Relaxed structures from a DFT study of an adlayer of atomic H on Ru(10-15)

They can include metastable forms and reference structures, such as a clean host or a free molecule. Learned potentials proposed many of the starting structures, and made any amorphous part.

A slab (H20Ru80), relaxed in rev-vdW-DF2 with the first 40 atoms held:
100
Lattice="12.5651 0 0 -1.1695 10.7792 0 0 0 22.5" pbc="T T F"
Ru 6.883 0.747 6
Ru 6.591 3.442 6
Ru 6.299 6.136 6
Ru 6.006 8.831 6
Ru 0.308 0.034 6.134
Ru 0.016 2.728 6.134
Ru -0.276 5.423 6.134
Ru -0.569 8.118 6.134
Ru 4.544 1.856 6.804
Ru 4.252 4.551 6.804
Ru 3.96 7.246 6.804
Ru 3.667 9.941 6.804
Ru 10.535 1.143 6.937
Ru 10.242 3.838 6.937
Ru 9.95 6.533 6.937
Ru 9.657 9.227 6.937
Ru 2.498 0.271 7.607
Ru 2.205 2.966 7.607
Ru 1.913 5.661 7.607
Ru 1.621 8.355 7.607
Ru 8.196 2.252 7.741
Ru 7.903 4.947 7.741
Ru 7.611 7.642 7.741
Ru 7.318 10.337 7.741
Ru 0.159 1.381 8.411
Ru -0.134 4.075 8.411
Ru -0.426 6.77 8.411
Ru -0.718 9.465 8.411
Ru 6.149 0.667 8.544
Ru 5.857 3.362 8.544
Ru 5.564 6.057 8.544
Ru 5.272 8.752 8.544
Ru 10.385 2.49 9.214
Ru 10.092 5.185 9.214
Ru 9.8 7.88 9.214
Ru 9.508 10.574 9.214
Ru 3.81 1.777 9.348
Ru 3.518 4.471 9.348
Ru 3.225 7.166 9.348
Ru 2.933 9.861 9.348
Ru 8.336 0.904 10.004
Ru 8.043 3.599 10.004
Ru 7.751 6.294 10.004
Ru 7.459 8.989 10.004
Ru 1.758 0.19 10.127
Ru 1.466 2.885 10.127
Ru 1.174 5.58 10.127
Ru 0.881 8.275 10.127
Ru 5.991 2.014 10.766
Ru 5.699 4.709 10.766
Ru 5.406 7.404 10.766
Ru 5.114 10.099 10.766
Ru 11.964 1.298 10.95
Ru 11.672 3.993 10.95
Ru 11.379 6.688 10.95
Ru 11.087 9.382 10.95
Ru 3.915 0.425 11.609
Ru 3.623 3.119 11.609
Ru 3.33 5.814 11.609
Ru 3.038 8.509 11.609
Ru 9.588 2.403 11.71
Ru 9.296 5.098 11.71
Ru 9.004 7.793 11.71
Ru 8.711 10.488 11.71
Ru 1.599 1.536 12.363
Ru 1.307 4.231 12.363
Ru 1.014 6.926 12.363
Ru 0.722 9.621 12.363
Ru 7.535 0.818 12.506
Ru 7.243 3.513 12.506
Ru 6.95 6.208 12.506
Ru 6.658 8.903 12.506
Ru 11.894 2.653 13.188
Ru 11.601 5.348 13.188
Ru 11.309 8.043 13.188
Ru 11.017 10.738 13.188
Ru 5.227 1.93 13.279
Ru 4.934 4.625 13.28
Ru 4.642 7.32 13.28
Ru 4.35 10.014 13.28
H 10.151 2.463 13.416
H 9.859 5.159 13.417
H 9.566 7.853 13.417
H 9.275 10.548 13.417
H 1.371 0.149 13.668
H 1.078 2.845 13.668
H 0.786 5.538 13.668
H 0.494 8.233 13.667
H 7.092 2.132 13.77
H 6.799 4.827 13.771
H 6.508 7.522 13.77
H 6.215 10.217 13.771
H 11.718 1.272 14.327
H 11.424 3.965 14.325
H 11.133 6.661 14.326
H 10.841 9.355 14.326
H 4.944 0.536 14.378
H 4.652 3.231 14.378
H 4.36 5.926 14.379
H 4.068 8.621 14.379

A slab (H20Ru80), relaxed in rev-vdW-DF2 with the first 40 atoms held:
100
Lattice="12.5651 0 0 -1.1695 10.7792 0 0 0 22.5" pbc="T T F"
Ru 6.883 0.747 6
Ru 6.591 3.442 6
Ru 6.299 6.136 6
Ru 6.006 8.831 6
Ru 0.308 0.034 6.134
Ru 0.016 2.728 6.134
Ru -0.276 5.423 6.134
Ru -0.569 8.118 6.134
Ru 4.544 1.856 6.804
Ru 4.252 4.551 6.804
Ru 3.96 7.246 6.804
Ru 3.667 9.941 6.804
Ru 10.535 1.143 6.937
Ru 10.242 3.838 6.937
Ru 9.95 6.533 6.937
Ru 9.657 9.227 6.937
Ru 2.498 0.271 7.607
Ru 2.205 2.966 7.607
Ru 1.913 5.661 7.607
Ru 1.621 8.355 7.607
Ru 8.196 2.252 7.741
Ru 7.903 4.947 7.741
Ru 7.611 7.642 7.741
Ru 7.318 10.337 7.741
Ru 0.159 1.381 8.411
Ru -0.134 4.075 8.411
Ru -0.426 6.77 8.411
Ru -0.718 9.465 8.411
Ru 6.149 0.667 8.544
Ru 5.857 3.362 8.544
Ru 5.564 6.057 8.544
Ru 5.272 8.752 8.544
Ru 10.385 2.49 9.214
Ru 10.092 5.185 9.214
Ru 9.8 7.88 9.214
Ru 9.508 10.574 9.214
Ru 3.81 1.777 9.348
Ru 3.518 4.471 9.348
Ru 3.225 7.166 9.348
Ru 2.933 9.861 9.348
Ru 8.336 0.904 10.027
Ru 8.044 3.597 10.015
Ru 7.751 6.297 10.014
Ru 7.459 8.989 10.027
Ru 1.766 0.19 10.117
Ru 1.47 2.886 10.118
Ru 1.177 5.58 10.117
Ru 0.887 8.275 10.117
Ru 5.987 2.017 10.758
Ru 5.691 4.708 10.754
Ru 5.403 7.4 10.758
Ru 5.107 10.097 10.756
Ru 11.965 1.295 10.96
Ru 11.673 3.992 10.958
Ru 11.379 6.689 10.957
Ru 11.087 9.385 10.959
Ru 3.938 0.432 11.607
Ru 3.637 3.121 11.602
Ru 3.344 5.817 11.602
Ru 3.06 8.505 11.61
Ru 9.602 2.413 11.747
Ru 9.307 5.1 11.71
Ru 9.02 7.786 11.747
Ru 8.734 10.49 11.747
Ru 1.638 1.542 12.346
Ru 1.331 4.242 12.349
Ru 1.04 6.918 12.348
Ru 0.764 9.625 12.343
Ru 7.469 0.817 12.519
Ru 7.213 3.513 12.502
Ru 6.921 6.202 12.501
Ru 6.593 8.889 12.52
H 8.423 2.277 13.219
Ru 11.969 2.659 13.192
Ru 11.629 5.352 13.187
H 7.838 7.667 13.219
Ru 11.386 8.053 13.192
H 7.538 10.362 13.197
Ru 11.1 10.746 13.194
Ru 5.226 1.916 13.278
Ru 4.944 4.626 13.283
Ru 4.638 7.334 13.278
Ru 4.354 10.015 13.28
H 10.27 2.469 13.427
H 9.885 5.163 13.413
H 9.686 7.873 13.426
H 9.398 10.558 13.426
H 1.445 0.158 13.675
H 1.143 2.852 13.674
H 0.806 5.541 13.668
H 0.563 8.237 13.672
H 6.761 4.825 13.808
H 11.773 1.275 14.326
H 11.461 3.959 14.321
H 11.168 6.676 14.323
H 10.9 9.362 14.327
H 4.78 3.237 14.415
H 4.498 5.948 14.418
H 5.171 0.56 14.454
H 4.293 8.647 14.455

A slab (H24Ru80), relaxed in rev-vdW-DF2 with the first 40 atoms held:
104
Lattice="12.5651 0 0 -1.1695 10.7792 0 0 0 22.5" pbc="T T F"
Ru 6.883 0.747 6
Ru 6.591 3.442 6
Ru 6.299 6.136 6
Ru 6.006 8.831 6
Ru 0.308 0.034 6.134
Ru 0.016 2.728 6.134
Ru -0.276 5.423 6.134
Ru -0.569 8.118 6.134
Ru 4.544 1.856 6.804
Ru 4.252 4.551 6.804
Ru 3.96 7.246 6.804
Ru 3.667 9.941 6.804
Ru 10.535 1.143 6.937
Ru 10.242 3.838 6.937
Ru 9.95 6.533 6.937
Ru 9.657 9.227 6.937
Ru 2.498 0.271 7.607
Ru 2.205 2.966 7.607
Ru 1.913 5.661 7.607
Ru 1.621 8.355 7.607
Ru 8.196 2.252 7.741
Ru 7.903 4.947 7.741
Ru 7.611 7.642 7.741
Ru 7.318 10.337 7.741
Ru 0.159 1.381 8.411
Ru -0.134 4.075 8.411
Ru -0.426 6.77 8.411
Ru -0.718 9.465 8.411
Ru 6.149 0.667 8.544
Ru 5.857 3.362 8.544
Ru 5.564 6.057 8.544
Ru 5.272 8.752 8.544
Ru 10.385 2.49 9.214
Ru 10.092 5.185 9.214
Ru 9.8 7.88 9.214
Ru 9.508 10.574 9.214
Ru 3.81 1.777 9.348
Ru 3.518 4.471 9.348
Ru 3.225 7.166 9.348
Ru 2.933 9.861 9.348
Ru 8.336 0.904 9.999
Ru 8.043 3.599 9.999
Ru 7.751 6.294 9.999
Ru 7.458 8.989 9.999
Ru 1.754 0.19 10.132
Ru 1.462 2.885 10.132
Ru 1.169 5.58 10.133
Ru 0.877 8.275 10.132
Ru 5.992 2.014 10.777
Ru 5.7 4.709 10.777
Ru 5.407 7.404 10.777
Ru 5.115 10.099 10.777
Ru 11.962 1.297 10.944
Ru 11.67 3.992 10.944
Ru 11.377 6.687 10.944
Ru 11.085 9.382 10.944
Ru 3.919 0.425 11.603
Ru 3.626 3.12 11.603
Ru 3.334 5.815 11.603
Ru 3.042 8.509 11.603
Ru 9.586 2.403 11.704
Ru 9.294 5.097 11.704
Ru 9.001 7.792 11.704
Ru 8.709 10.487 11.704
Ru 1.561 1.533 12.393
Ru 1.269 4.228 12.393
Ru 0.976 6.923 12.393
Ru 0.684 9.617 12.393
Ru 7.568 0.822 12.491
Ru 7.276 3.517 12.491
Ru 6.983 6.211 12.491
Ru 6.691 8.906 12.491
H 3.458 1.739 13.053
H 3.165 4.434 13.051
H 2.872 7.127 13.052
H 2.58 9.823 13.053
Ru 11.858 2.65 13.187
Ru 11.565 5.344 13.187
Ru 11.273 8.039 13.187
Ru 10.981 10.734 13.187
Ru 5.29 1.937 13.313
Ru 4.998 4.632 13.314
Ru 4.705 7.327 13.313
Ru 4.412 10.021 13.313
H 10.116 2.46 13.421
H 9.824 5.155 13.421
H 9.531 7.849 13.421
H 9.24 10.545 13.421
H 1.334 0.145 13.684
H 1.04 2.84 13.685
H 0.749 5.535 13.684
H 0.456 8.23 13.685
H 7.066 2.128 13.8
H 6.77 4.823 13.803
H 6.479 7.52 13.802
H 6.189 10.214 13.8
H 11.672 1.267 14.325
H 11.378 3.961 14.324
H 11.087 6.656 14.325
H 10.794 9.351 14.324
H 5.174 0.561 14.462
H 4.884 3.256 14.463
H 4.589 5.951 14.463
H 4.299 8.646 14.464

A slab (H24Ru80), relaxed in rev-vdW-DF2 with the first 40 atoms held:
104
Lattice="12.5651 0 0 -1.1695 10.7792 0 0 0 22.5" pbc="T T F"
Ru 6.883 0.747 6
Ru 6.591 3.442 6
Ru 6.299 6.136 6
Ru 6.006 8.831 6
Ru 0.308 0.034 6.134
Ru 0.016 2.728 6.134
Ru -0.276 5.423 6.134
Ru -0.569 8.118 6.134
Ru 4.544 1.856 6.804
Ru 4.252 4.551 6.804
Ru 3.96 7.246 6.804
Ru 3.667 9.941 6.804
Ru 10.535 1.143 6.937
Ru 10.242 3.838 6.937
Ru 9.95 6.533 6.937
Ru 9.657 9.227 6.937
Ru 2.498 0.271 7.607
Ru 2.205 2.966 7.607
Ru 1.913 5.661 7.607
Ru 1.621 8.355 7.607
Ru 8.196 2.252 7.741
Ru 7.903 4.947 7.741
Ru 7.611 7.642 7.741
Ru 7.318 10.337 7.741
Ru 0.159 1.381 8.411
Ru -0.134 4.075 8.411
Ru -0.426 6.77 8.411
Ru -0.718 9.465 8.411
Ru 6.149 0.667 8.544
Ru 5.857 3.362 8.544
Ru 5.564 6.057 8.544
Ru 5.272 8.752 8.544
Ru 10.385 2.49 9.214
Ru 10.092 5.185 9.214
Ru 9.8 7.88 9.214
Ru 9.508 10.574 9.214
Ru 3.81 1.777 9.348
Ru 3.518 4.471 9.348
Ru 3.225 7.166 9.348
Ru 2.933 9.861 9.348
Ru 8.334 0.904 10.003
Ru 8.039 3.599 10.008
Ru 7.749 6.293 9.999
Ru 7.459 8.99 9.999
Ru 1.757 0.189 10.128
Ru 1.462 2.886 10.129
Ru 1.175 5.581 10.128
Ru 0.884 8.277 10.128
Ru 5.987 2.01 10.773
Ru 5.694 4.712 10.769
Ru 5.409 7.405 10.769
Ru 5.115 10.098 10.774
Ru 11.676 3.993 10.95
Ru 11.086 9.382 10.945
Ru 11.962 1.303 10.952
Ru 11.378 6.681 10.953
Ru 3.919 0.428 11.595
Ru 3.627 3.112 11.587
Ru 3.329 5.844 11.608
Ru 3.044 8.486 11.608
Ru 9.61 2.374 11.725
Ru 9.312 5.132 11.725
Ru 9.001 7.792 11.704
Ru 8.709 10.488 11.707
Ru 1.579 1.53 12.383
Ru 1.3 4.241 12.385
Ru 0.998 6.93 12.363
Ru 0.702 9.611 12.381
Ru 7.552 0.811 12.497
Ru 7.204 3.513 12.532
Ru 6.961 6.224 12.496
Ru 6.679 8.896 12.496
H 8.974 3.705 12.854
H 3.439 1.727 13.075
H 3.133 4.483 13.066
H 2.572 9.768 13.062
Ru 11.907 2.643 13.195
Ru 11.613 5.366 13.197
Ru 11.297 8.039 13.187
Ru 11.002 10.736 13.187
Ru 5.259 1.926 13.315
Ru 4.955 4.644 13.31
Ru 4.679 7.324 13.286
Ru 4.386 10.008 13.312
H 10.2 2.304 13.42
H 9.872 5.332 13.418
H 9.553 7.858 13.414
H 9.258 10.534 13.417
H 1.345 0.141 13.682
H 1.078 2.859 13.688
H 0.792 5.526 13.689
H 0.474 8.235 13.679
H 7.034 2.125 13.813
H 6.733 4.82 13.814
H 6.546 7.528 13.775
H 6.169 10.209 13.799
H 11.733 1.269 14.344
H 11.344 3.96 14.29
H 10.822 9.351 14.322
H 4.818 3.256 14.445
H 4.511 5.956 14.447
H 11.156 6.667 14.35
H 4.233 8.633 14.445
H 5.135 0.54 14.461

A slab (H24Ru80), relaxed in rev-vdW-DF2 with the first 40 atoms held:
104
Lattice="12.5651 0 0 -1.1695 10.7792 0 0 0 22.5" pbc="T T F"
Ru 6.883 0.747 6
Ru 6.591 3.442 6
Ru 6.299 6.136 6
Ru 6.006 8.831 6
Ru 0.308 0.034 6.134
Ru 0.016 2.728 6.134
Ru -0.276 5.423 6.134
Ru -0.569 8.118 6.134
Ru 4.544 1.856 6.804
Ru 4.252 4.551 6.804
Ru 3.96 7.246 6.804
Ru 3.667 9.941 6.804
Ru 10.535 1.143 6.937
Ru 10.242 3.838 6.937
Ru 9.95 6.533 6.937
Ru 9.657 9.227 6.937
Ru 2.498 0.271 7.607
Ru 2.205 2.966 7.607
Ru 1.913 5.661 7.607
Ru 1.621 8.355 7.607
Ru 8.196 2.252 7.741
Ru 7.903 4.947 7.741
Ru 7.611 7.642 7.741
Ru 7.318 10.337 7.741
Ru 0.159 1.381 8.411
Ru -0.134 4.075 8.411
Ru -0.426 6.77 8.411
Ru -0.718 9.465 8.411
Ru 6.149 0.667 8.544
Ru 5.857 3.362 8.544
Ru 5.564 6.057 8.544
Ru 5.272 8.752 8.544
Ru 10.385 2.49 9.214
Ru 10.092 5.185 9.214
Ru 9.8 7.88 9.214
Ru 9.508 10.574 9.214
Ru 3.81 1.777 9.348
Ru 3.518 4.471 9.348
Ru 3.225 7.166 9.348
Ru 2.933 9.861 9.348
Ru 8.336 0.905 10.001
Ru 8.044 3.6 10.007
Ru 7.752 6.292 10.007
Ru 7.459 8.988 10.001
Ru 1.755 0.191 10.131
Ru 1.463 2.885 10.13
Ru 1.171 5.58 10.13
Ru 0.879 8.275 10.131
Ru 5.988 2.007 10.771
Ru 5.696 4.708 10.769
Ru 5.401 7.41 10.771
Ru 5.119 10.1 10.777
Ru 11.962 1.3 10.945
Ru 11.668 3.993 10.943
Ru 11.381 6.685 10.946
Ru 11.084 9.379 10.944
Ru 3.922 0.425 11.604
Ru 3.635 3.121 11.6
Ru 3.343 5.815 11.6
Ru 3.046 8.513 11.602
Ru 9.592 2.397 11.704
Ru 9.304 5.098 11.734
Ru 9.005 7.798 11.704
Ru 8.709 10.487 11.706
Ru 1.564 1.529 12.39
Ru 1.296 4.222 12.392
Ru 0.993 6.936 12.388
Ru 0.685 9.619 12.391
Ru 7.571 0.822 12.491
Ru 7.239 3.53 12.488
Ru 6.951 6.191 12.488
Ru 6.693 8.907 12.491
H 3.463 1.733 13.047
H 3.092 4.42 13.031
H 2.576 9.824 13.044
H 2.879 7.132 13.052
Ru 11.87 2.653 13.186
Ru 11.626 5.35 13.19
Ru 11.283 8.039 13.186
Ru 10.983 10.734 13.186
Ru 5.295 1.949 13.32
Ru 4.988 4.631 13.293
H 8.128 4.973 13.264
Ru 4.713 7.316 13.32
Ru 4.417 10.022 13.315
H 10.129 2.464 13.419
H 9.942 5.164 13.439
H 9.543 7.846 13.419
H 9.241 10.545 13.422
H 1.335 0.146 13.686
H 1.051 2.845 13.685
H 0.8 5.534 13.692
H 0.463 8.231 13.687
H 7.057 2.146 13.809
H 6.478 7.502 13.808
H 6.176 10.212 13.812
H 11.678 1.268 14.321
H 11.405 3.976 14.324
H 11.11 6.645 14.321
H 10.801 9.35 14.323
H 5.194 0.562 14.463
H 4.957 3.278 14.479
H 4.665 5.945 14.478
H 4.313 8.649 14.461

A slab (H24Ru80), relaxed in rev-vdW-DF2 with the first 40 atoms held:
104
Lattice="12.5651 0 0 -1.1695 10.7792 0 0 0 22.5" pbc="T T F"
Ru 6.883 0.747 6
Ru 6.591 3.442 6
Ru 6.299 6.136 6
Ru 6.006 8.831 6
Ru 0.308 0.034 6.134
Ru 0.016 2.728 6.134
Ru -0.276 5.423 6.134
Ru -0.569 8.118 6.134
Ru 4.544 1.856 6.804
Ru 4.252 4.551 6.804
Ru 3.96 7.246 6.804
Ru 3.667 9.941 6.804
Ru 10.535 1.143 6.937
Ru 10.242 3.838 6.937
Ru 9.95 6.533 6.937
Ru 9.657 9.227 6.937
Ru 2.498 0.271 7.607
Ru 2.205 2.966 7.607
Ru 1.913 5.661 7.607
Ru 1.621 8.355 7.607
Ru 8.196 2.252 7.741
Ru 7.903 4.947 7.741
Ru 7.611 7.642 7.741
Ru 7.318 10.337 7.741
Ru 0.159 1.381 8.411
Ru -0.134 4.075 8.411
Ru -0.426 6.77 8.411
Ru -0.718 9.465 8.411
Ru 6.149 0.667 8.544
Ru 5.857 3.362 8.544
Ru 5.564 6.057 8.544
Ru 5.272 8.752 8.544
Ru 10.385 2.49 9.214
Ru 10.092 5.185 9.214
Ru 9.8 7.88 9.214
Ru 9.508 10.574 9.214
Ru 3.81 1.777 9.348
Ru 3.518 4.471 9.348
Ru 3.225 7.166 9.348
Ru 2.933 9.861 9.348
Ru 8.335 0.901 9.999
Ru 8.042 3.595 9.998
Ru 7.748 6.294 9.99
Ru 7.458 8.981 10.005
Ru 1.755 0.194 10.129
Ru 1.462 2.889 10.134
Ru 1.171 5.577 10.129
Ru 0.879 8.276 10.131
Ru 5.99 2.014 10.778
Ru 5.699 4.707 10.775
Ru 5.407 7.402 10.775
Ru 5.112 10.099 10.773
Ru 11.669 3.996 10.947
Ru 11.381 6.688 10.94
Ru 11.095 9.395 10.936
Ru 11.962 1.294 10.951
Ru 3.921 0.426 11.602
Ru 3.626 3.123 11.602
Ru 3.332 5.812 11.605
Ru 3.04 8.51 11.596
Ru 9.585 2.4 11.701
Ru 9.289 5.1 11.702
Ru 9.055 7.764 11.717
Ru 8.723 10.503 11.724
Ru 1.565 1.538 12.392
Ru 1.264 4.239 12.395
Ru 0.971 6.935 12.394
Ru 0.694 9.611 12.395
Ru 7.563 0.826 12.492
Ru 7.274 3.514 12.492
Ru 6.985 6.209 12.489
Ru 6.669 8.893 12.535
H 8.452 8.983 12.932
H 3.453 1.742 13.054
H 3.162 4.434 13.054
H 2.864 7.111 13.051
Ru 11.274 8.047 13.138
H 2.572 9.835 13.051
Ru 11.866 2.659 13.188
Ru 11.537 5.364 13.188
Ru 10.994 10.746 13.198
Ru 5.284 1.937 13.316
Ru 4.995 4.63 13.313
Ru 4.694 7.321 13.31
Ru 4.407 10.021 13.309
H 10.118 2.479 13.414
H 9.803 5.121 13.42
H 9.258 10.775 13.419
H 1.352 0.127 13.69
H 1.035 2.848 13.691
H 0.727 5.55 13.682
H 0.542 8.245 13.661
H 7.059 2.129 13.804
H 6.771 4.823 13.799
H 6.462 7.518 13.816
H 6.182 10.204 13.81
H 11.72 1.278 14.344
H 11.375 3.969 14.318
H 10.945 6.671 14.27
H 10.644 9.335 14.252
H 5.162 0.561 14.461
H 4.878 3.256 14.465
H 4.573 5.945 14.46
H 4.276 8.64 14.454

A slab (H28Ru80), relaxed in rev-vdW-DF2 with the first 40 atoms held:
108
Lattice="12.5651 0 0 -1.1695 10.7792 0 0 0 22.5" pbc="T T F"
Ru 6.883 0.747 6
Ru 6.591 3.442 6
Ru 6.299 6.136 6
Ru 6.006 8.831 6
Ru 0.308 0.034 6.134
Ru 0.016 2.728 6.134
Ru -0.276 5.423 6.134
Ru -0.569 8.118 6.134
Ru 4.544 1.856 6.804
Ru 4.252 4.551 6.804
Ru 3.96 7.246 6.804
Ru 3.667 9.941 6.804
Ru 10.535 1.143 6.937
Ru 10.242 3.838 6.937
Ru 9.95 6.533 6.937
Ru 9.657 9.227 6.937
Ru 2.498 0.271 7.607
Ru 2.205 2.966 7.607
Ru 1.913 5.661 7.607
Ru 1.621 8.355 7.607
Ru 8.196 2.252 7.741
Ru 7.903 4.947 7.741
Ru 7.611 7.642 7.741
Ru 7.318 10.337 7.741
Ru 0.159 1.381 8.411
Ru -0.134 4.075 8.411
Ru -0.426 6.77 8.411
Ru -0.718 9.465 8.411
Ru 6.149 0.667 8.544
Ru 5.857 3.362 8.544
Ru 5.564 6.057 8.544
Ru 5.272 8.752 8.544
Ru 10.385 2.49 9.214
Ru 10.092 5.185 9.214
Ru 9.8 7.88 9.214
Ru 9.508 10.574 9.214
Ru 3.81 1.777 9.348
Ru 3.518 4.471 9.348
Ru 3.225 7.166 9.348
Ru 2.933 9.861 9.348
Ru 8.331 0.905 10.007
Ru 8.037 3.597 10.013
Ru 7.747 6.293 10.009
Ru 7.456 8.989 10.008
Ru 1.768 0.193 10.127
Ru 1.475 2.886 10.127
Ru 1.174 5.578 10.124
Ru 0.882 8.278 10.124
Ru 5.989 2.01 10.763
Ru 5.693 4.703 10.763
Ru 5.404 7.405 10.76
Ru 5.111 10.105 10.768
Ru 11.964 1.298 10.955
Ru 11.674 3.998 10.954
Ru 11.379 6.687 10.959
Ru 11.092 9.375 10.954
Ru 3.93 0.433 11.592
Ru 3.638 3.113 11.586
Ru 3.329 5.811 11.578
Ru 3.038 8.515 11.578
Ru 9.608 2.374 11.73
Ru 9.044 7.798 11.747
Ru 8.715 10.522 11.732
Ru 9.325 5.096 11.753
Ru 1.602 1.538 12.374
Ru 1.31 4.227 12.376
Ru 1.021 6.928 12.37
Ru 0.724 9.628 12.376
Ru 7.53 0.812 12.502
Ru 7.183 3.505 12.538
Ru 6.897 6.206 12.532
Ru 6.615 8.9 12.534
H 8.95 3.654 12.879
H 8.649 6.391 12.896
H 8.376 9.113 12.877
H 3.116 4.466 13.093
H 2.832 7.129 13.079
H 2.552 9.784 13.094
H 3.41 1.729 13.16
Ru 11.927 2.645 13.195
Ru 11.66 5.354 13.203
Ru 11.369 8.05 13.204
Ru 11.048 10.754 13.194
Ru 4.932 4.669 13.293
Ru 4.646 7.323 13.315
Ru 4.367 9.975 13.295
Ru 5.2 1.923 13.437
H 10.215 2.323 13.419
H 9.958 5.163 13.445
H 9.669 7.863 13.444
H 9.306 10.703 13.418
H 1.384 0.132 13.694
H 1.091 2.864 13.692
H 0.823 5.541 13.7
H 0.534 8.24 13.699
H 6.987 2.115 13.814
H 6.712 4.8 13.828
H 6.429 7.514 13.827
H 6.145 10.221 13.813
H 11.397 3.962 14.309
H 11.137 6.661 14.328
H 10.812 9.355 14.308
H 5.051 0.49 14.442
H 11.792 1.279 14.36
H 4.73 3.287 14.431
H 4.496 5.971 14.477
H 4.225 8.617 14.482
H 5.217 1.931 15.054

A slab (H28Ru80), relaxed in rev-vdW-DF2 with the first 40 atoms held:
108
Lattice="12.5651 0 0 -1.1695 10.7792 0 0 0 22.5" pbc="T T F"
Ru 6.883 0.747 6
Ru 6.591 3.442 6
Ru 6.299 6.136 6
Ru 6.006 8.831 6
Ru 0.308 0.034 6.134
Ru 0.016 2.728 6.134
Ru -0.276 5.423 6.134
Ru -0.569 8.118 6.134
Ru 4.544 1.856 6.804
Ru 4.252 4.551 6.804
Ru 3.96 7.246 6.804
Ru 3.667 9.941 6.804
Ru 10.535 1.143 6.937
Ru 10.242 3.838 6.937
Ru 9.95 6.533 6.937
Ru 9.657 9.227 6.937
Ru 2.498 0.271 7.607
Ru 2.205 2.966 7.607
Ru 1.913 5.661 7.607
Ru 1.621 8.355 7.607
Ru 8.196 2.252 7.741
Ru 7.903 4.947 7.741
Ru 7.611 7.642 7.741
Ru 7.318 10.337 7.741
Ru 0.159 1.381 8.411
Ru -0.134 4.075 8.411
Ru -0.426 6.77 8.411
Ru -0.718 9.465 8.411
Ru 6.149 0.667 8.544
Ru 5.857 3.362 8.544
Ru 5.564 6.057 8.544
Ru 5.272 8.752 8.544
Ru 10.385 2.49 9.214
Ru 10.092 5.185 9.214
Ru 9.8 7.88 9.214
Ru 9.508 10.574 9.214
Ru 3.81 1.777 9.348
Ru 3.518 4.471 9.348
Ru 3.225 7.166 9.348
Ru 2.933 9.861 9.348
Ru 8.329 0.902 10.013
Ru 8.039 3.598 10.009
Ru 7.748 6.294 10.008
Ru 7.453 8.989 10.007
Ru 1.767 0.192 10.127
Ru 1.466 2.883 10.124
Ru 1.174 5.583 10.124
Ru 0.891 8.277 10.127
Ru 5.985 2.008 10.763
Ru 5.696 4.71 10.76
Ru 5.403 7.411 10.768
Ru 5.112 10.094 10.763
Ru 11.966 1.304 10.955
Ru 11.671 3.993 10.959
Ru 11.384 6.681 10.954
Ru 11.087 9.383 10.956
Ru 3.93 0.418 11.586
Ru 3.621 3.117 11.578
Ru 3.33 5.82 11.578
Ru 3.053 8.518 11.592
Ru 9.337 5.103 11.747
Ru 9.007 7.827 11.732
Ru 8.731 10.459 11.73
Ru 9.617 2.402 11.753
Ru 1.603 1.532 12.376
Ru 1.313 4.233 12.37
Ru 1.016 6.933 12.376
Ru 0.725 9.623 12.374
Ru 7.474 0.809 12.538
Ru 7.19 3.511 12.532
Ru 6.907 6.205 12.534
Ru 6.652 8.897 12.502
H 9.242 0.96 12.879
H 8.941 3.696 12.896
H 8.668 6.418 12.877
H 3.409 1.77 13.093
H 3.125 4.434 13.079
H 2.844 7.09 13.093
Ru 11.952 2.659 13.203
Ru 11.661 5.355 13.204
Ru 11.341 8.059 13.194
H 2.533 9.813 13.166
Ru 11.05 10.729 13.195
Ru 5.224 1.975 13.293
Ru 4.938 4.628 13.315
Ru 4.659 7.279 13.295
H 10.25 2.468 13.445
H 9.962 5.168 13.444
H 9.598 8.008 13.418
Ru 4.322 10.007 13.438
H 9.337 10.407 13.419
H 1.383 0.169 13.693
H 1.115 2.847 13.7
H 0.826 5.545 13.699
H 0.507 8.216 13.694
H 7.004 2.106 13.827
H 6.721 4.819 13.827
H 6.437 7.526 13.813
H 6.109 10.2 13.816
H 11.69 1.267 14.309
H 11.428 3.966 14.328
H 11.104 6.66 14.308
H 5.024 0.594 14.431
H 4.178 8.574 14.443
H 10.915 9.364 14.36
H 4.788 3.277 14.478
H 4.517 5.922 14.482
H 4.322 10.009 15.055
